Relaxed structures: P42/mnm RuO2(110) on Cmcm HfSi2(001)

5 cells of RuO2(110) on 4 of HfSi2(001), with [1-11] along [100]; the film is strained by +4.7% and +3.2% in the plane and −1.7% along its normal. The learned potential PET-MAD placed the film on the substrate, for up to three pairs of terminations. DFT then relaxed up to 6 Å on each side of the interface, with the rest of the substrate held and the rest of the film rigid, and the same atoms of each slab alone.

The interface (28 Hf, 80 O, 40 Ru and 56 Si atoms), relaxed in r2SCAN+rVV10:
204
Lattice="-7.299 0 0 0 -14.542 0 0 0 38.4" pbc="T T F"
Si -7.294 -7.815 7.235
Si -3.645 -7.815 7.235
Si -5.47 -0.544 7.235
Si -1.82 -0.544 7.235
Hf -7.298 -13.024 7.5
Hf -3.648 -13.024 7.5
Si -5.469 -10.956 7.511
Si -1.819 -10.956 7.511
Hf -5.473 -5.753 7.5
Hf -1.823 -5.753 7.5
Si -7.294 -3.686 7.511
Si -3.644 -3.686 7.511
Si -5.473 -13.818 9.226
Si -1.823 -13.818 9.226
Si -7.297 -10.9 9.186
Si -3.647 -10.9 9.186
Hf -5.473 -8.773 9.158
Hf -1.823 -8.773 9.158
Si -7.298 -6.547 9.226
Si -3.648 -6.547 9.226
Si -5.472 -3.629 9.186
Si -1.822 -3.629 9.186
Hf -7.297 -1.502 9.158
Hf -3.648 -1.502 9.158
Si -7.297 -8.077 11.037
Si -3.648 -8.077 11.037
Si -5.473 -0.806 11.037
Si -1.823 -0.806 11.037
Hf -3.649 -13.006 11.055
Hf 0.001 -13.006 11.055
Si -5.472 -10.902 11.066
Si -1.822 -10.902 11.066
Hf -5.474 -5.735 11.055
Hf -1.824 -5.735 11.055
Si -7.297 -3.631 11.066
Si -3.647 -3.631 11.066
Si -5.474 -13.766 12.859
Si -1.825 -13.766 12.859
Si -3.65 -10.905 12.859
Si 0 -10.905 12.859
Hf -5.474 -8.806 12.859
Hf -1.825 -8.806 12.859
Si -3.65 -6.495 12.859
Si 0 -6.495 12.859
Si -5.474 -3.635 12.859
Si -1.825 -3.635 12.859
Hf -3.65 -1.534 12.859
Hf 0 -1.534 12.859
Si -5.444 -0.756 14.625
Hf -3.65 -13.032 14.652
Hf -0.008 -13.04 14.697
Si -5.491 -10.903 14.674
Si -1.849 -10.891 14.683
Si -3.619 -8.008 14.739
Si -0.046 -7.992 14.715
Hf -5.457 -5.797 14.666
Hf -1.828 -5.769 14.692
Si -7.291 -3.658 14.692
Si -3.626 -3.661 14.692
Si -1.846 -0.788 14.683
Hf -5.512 -8.733 16.439
Si -5.453 -3.717 16.445
Hf -7.201 -1.513 16.39
Si -5.39 -13.955 16.527
Si -3.618 -10.943 16.527
Si -0.031 -10.819 16.463
Si -1.777 -3.654 16.508
Hf -3.736 -1.628 16.481
Si -1.952 -13.947 16.61
Si -7.283 -6.48 16.561
Hf -1.806 -8.763 16.666
Si -3.613 -6.567 16.673
Hf -7.298 -12.992 17.973
Si -5.528 -10.906 18.068
Si -1.804 -1.468 18.099
Si -7.071 -3.469 18.243
Si -2.022 -10.983 18.424
Si -3.766 -8.404 18.391
Hf -5.508 -5.7 18.547
Hf -1.679 -5.71 18.54
Hf -3.795 -13.18 18.554
Si -7.202 -7.935 18.653
Si -5.903 -0.921 18.725
Si -4.233 -3.001 18.851
O -3.338 -4.487 19.252
O -5.907 -10.509 19.614
O -4.495 -7.489 19.573
O -1.633 -1.742 19.664
O -0.186 -13.466 19.773
O -2.694 -13.911 20.395
O -7.004 -8.302 20.369
O -2.042 -6.977 20.369
O -6.478 -1.228 20.392
O -4.875 -12.788 20.453
Ru -1.669 -9.105 20.511
Ru -0.108 -6.258 20.529
O -0.642 -4.246 20.48
Ru -6.061 -3.325 20.451
O -4.11 -2.373 20.472
O -5.598 -5.32 20.606
Ru -4.534 -0.291 20.554
Ru -2.969 -11.823 20.671
Ru -6.692 -11.943 20.847
O -1.122 -11.05 20.844
O -3.447 -9.914 20.815
Ru -5.161 -9.075 20.837
Ru -3.767 -6.095 20.865
Ru -2.305 -3.255 20.861
Ru -0.946 -0.295 20.902
O -0.162 -13.408 22.004
O -5.925 -10.51 21.959
O -4.474 -7.58 21.957
O -3.052 -4.67 21.955
O -1.634 -1.818 21.979
O -1.612 -9.005 22.526
O -6.04 -3.215 22.539
O -3.086 -11.968 22.634
O -0.185 -6.114 22.58
O -4.523 -0.3 22.58
O -2.033 -14.287 23.834
Ru -3.822 -13.403 23.787
O -5.604 -12.513 23.843
O -0.559 -11.36 23.833
Ru -2.35 -10.485 23.789
O -4.137 -9.594 23.846
O -6.403 -8.444 23.806
Ru -0.892 -7.561 23.754
O -2.672 -6.684 23.834
O -4.952 -5.541 23.814
Ru -6.746 -4.66 23.766
O -3.5 -2.648 23.83
Ru -5.29 -1.757 23.756
O -7.064 -0.879 23.84
Ru -0.163 -13.393 23.872
Ru -5.997 -10.474 23.856
Ru -4.538 -7.56 23.856
Ru -3.083 -4.667 23.86
O -1.227 -3.791 23.853
Ru -1.637 -1.778 23.865
O -3.085 -11.937 25.009
O -1.625 -9.029 25.009
O -0.166 -6.12 25.009
O -6.005 -3.212 25.009
O -4.545 -0.303 25.009
O -0.168 -13.388 25.739
O -6.007 -10.48 25.739
O -4.548 -7.571 25.739
O -3.088 -4.663 25.739
O -1.628 -1.755 25.739
O -2.704 -13.947 26.929
O -4.939 -12.832 26.926
Ru -6.741 -11.934 26.921
Ru -3.091 -11.935 26.939
O -1.244 -11.038 26.929
O -3.479 -9.924 26.926
Ru -5.281 -9.025 26.921
Ru -1.631 -9.027 26.939
O -7.084 -8.13 26.929
O -2.019 -7.015 26.926
Ru -3.821 -6.117 26.921
Ru -0.172 -6.118 26.939
O -5.624 -5.221 26.929
O -0.56 -4.107 26.926
Ru -6.011 -3.21 26.939
Ru -2.362 -3.208 26.921
O -4.164 -2.313 26.929
O -6.399 -1.198 26.926
Ru -4.551 -0.301 26.939
Ru -0.902 -0.3 26.921
O -0.17 -13.39 28.097
O -6.009 -10.482 28.097
O -4.549 -7.573 28.097
O -3.089 -4.665 28.097
O -1.629 -1.756 28.097
O -3.093 -11.937 28.857
O -1.633 -9.028 28.857
O -0.173 -6.12 28.857
O -6.012 -3.211 28.857
O -4.553 -0.303 28.857
Ru -0.176 -13.393 29.955
Ru -6.015 -10.485 29.955
Ru -4.556 -7.576 29.955
Ru -3.096 -4.668 29.955
Ru -1.636 -1.76 29.955
O -1.998 -14.304 30.1
Ru -3.825 -13.39 30.123
O -5.654 -12.482 30.097
O -0.538 -11.395 30.1
Ru -2.366 -10.482 30.123
O -4.195 -9.574 30.097
O -6.378 -8.487 30.1
Ru -0.906 -7.574 30.123
O -2.735 -6.665 30.097
O -4.918 -5.579 30.1
Ru -6.745 -4.665 30.123
O -1.275 -3.757 30.097
O -3.458 -2.67 30.1
Ru -5.285 -1.757 30.123
O -7.114 -0.849 30.097
O -3.097 -11.937 31.153
O -1.637 -9.028 31.153
O -0.177 -6.12 31.153
O -6.016 -3.212 31.153
O -4.557 -0.303 31.153

The strained slab of P42/mnm RuO2(110) alone (80 O and 40 Ru atoms), relaxed in r2SCAN+rVV10:
120
Lattice="-7.299 0 0 0 -14.542 0 0 0 25.6" pbc="T T F"
O -0.116 -13.386 7.036
O -5.955 -10.478 7.035
O -4.496 -7.57 7.035
O -3.036 -4.661 7.036
O -1.576 -1.753 7.036
O -2.67 -13.937 8.11
O -4.86 -12.836 8.11
Ru -6.685 -11.932 8.058
O -1.21 -11.029 8.11
O -3.401 -9.928 8.11
Ru -5.225 -9.024 8.058
O -7.05 -8.12 8.11
O -1.941 -7.019 8.11
Ru -3.765 -6.115 8.058
O -5.59 -5.212 8.11
O -0.481 -4.111 8.11
Ru -2.306 -3.207 8.058
O -4.13 -2.304 8.11
O -6.32 -1.202 8.11
Ru -0.846 -0.298 8.058
Ru -3.035 -11.932 8.241
Ru -1.575 -9.024 8.241
Ru -0.116 -6.116 8.241
Ru -5.955 -3.207 8.241
Ru -4.495 -0.299 8.241
O -0.114 -13.386 9.334
O -5.953 -10.478 9.334
O -4.494 -7.57 9.334
O -3.034 -4.661 9.334
O -1.574 -1.753 9.334
O -3.034 -11.932 10.088
O -1.574 -9.023 10.088
O -0.114 -6.115 10.088
O -5.953 -3.207 10.088
O -4.494 -0.298 10.088
O -1.962 -14.276 11.236
Ru -0.113 -13.386 11.235
O -5.564 -12.497 11.237
O -0.502 -11.368 11.236
Ru -5.952 -10.478 11.235
O -4.104 -9.588 11.237
O -6.341 -8.459 11.236
Ru -4.493 -7.569 11.235
O -2.644 -6.68 11.237
O -4.882 -5.551 11.236
Ru -3.033 -4.661 11.235
O -1.184 -3.772 11.237
O -3.422 -2.643 11.237
Ru -1.573 -1.753 11.235
O -7.023 -0.863 11.237
Ru -3.762 -13.386 11.255
Ru -2.303 -10.478 11.255
Ru -0.843 -7.569 11.255
Ru -6.682 -4.661 11.255
Ru -5.222 -1.753 11.255
O -3.032 -11.932 12.435
O -1.572 -9.024 12.435
O -0.112 -6.115 12.435
O -5.951 -3.207 12.435
O -4.491 -0.298 12.435
O -0.115 -13.383 13.165
O -5.954 -10.475 13.165
O -4.494 -7.566 13.165
O -3.034 -4.658 13.165
O -1.575 -1.75 13.165
Ru -6.687 -11.929 14.346
Ru -5.228 -9.02 14.346
Ru -3.768 -6.112 14.346
Ru -2.308 -3.203 14.346
Ru -0.848 -0.295 14.346
O -2.651 -13.942 14.355
O -4.886 -12.827 14.352
Ru -3.038 -11.93 14.365
O -1.191 -11.033 14.355
O -3.426 -9.919 14.352
Ru -1.578 -9.022 14.365
O -7.03 -8.125 14.355
O -1.966 -7.01 14.352
Ru -0.118 -6.113 14.365
O -5.57 -5.216 14.355
O -0.506 -4.102 14.352
Ru -5.957 -3.205 14.365
O -4.111 -2.308 14.355
O -6.345 -1.194 14.352
Ru -4.497 -0.296 14.365
O -0.116 -13.385 15.523
O -5.955 -10.477 15.523
O -4.496 -7.568 15.523
O -3.036 -4.66 15.523
O -1.576 -1.751 15.523
O -3.039 -11.931 16.282
O -1.579 -9.023 16.282
O -0.12 -6.115 16.282
O -5.959 -3.206 16.282
O -4.499 -0.298 16.282
Ru -0.123 -13.388 17.38
Ru -5.962 -10.48 17.38
Ru -4.502 -7.571 17.38
Ru -3.042 -4.663 17.38
Ru -1.583 -1.754 17.38
O -1.945 -14.299 17.526
Ru -3.772 -13.385 17.549
O -5.601 -12.477 17.523
O -0.485 -11.39 17.526
Ru -2.312 -10.477 17.549
O -4.141 -9.569 17.523
O -6.324 -8.482 17.526
Ru -0.852 -7.569 17.549
O -2.681 -6.66 17.523
O -4.864 -5.574 17.526
Ru -6.692 -4.66 17.549
O -1.222 -3.752 17.523
O -3.404 -2.665 17.526
Ru -5.232 -1.752 17.549
O -7.061 -0.844 17.523
O -3.043 -11.932 18.579
O -1.584 -9.024 18.579
O -0.124 -6.115 18.579
O -5.963 -3.207 18.579
O -4.503 -0.298 18.579
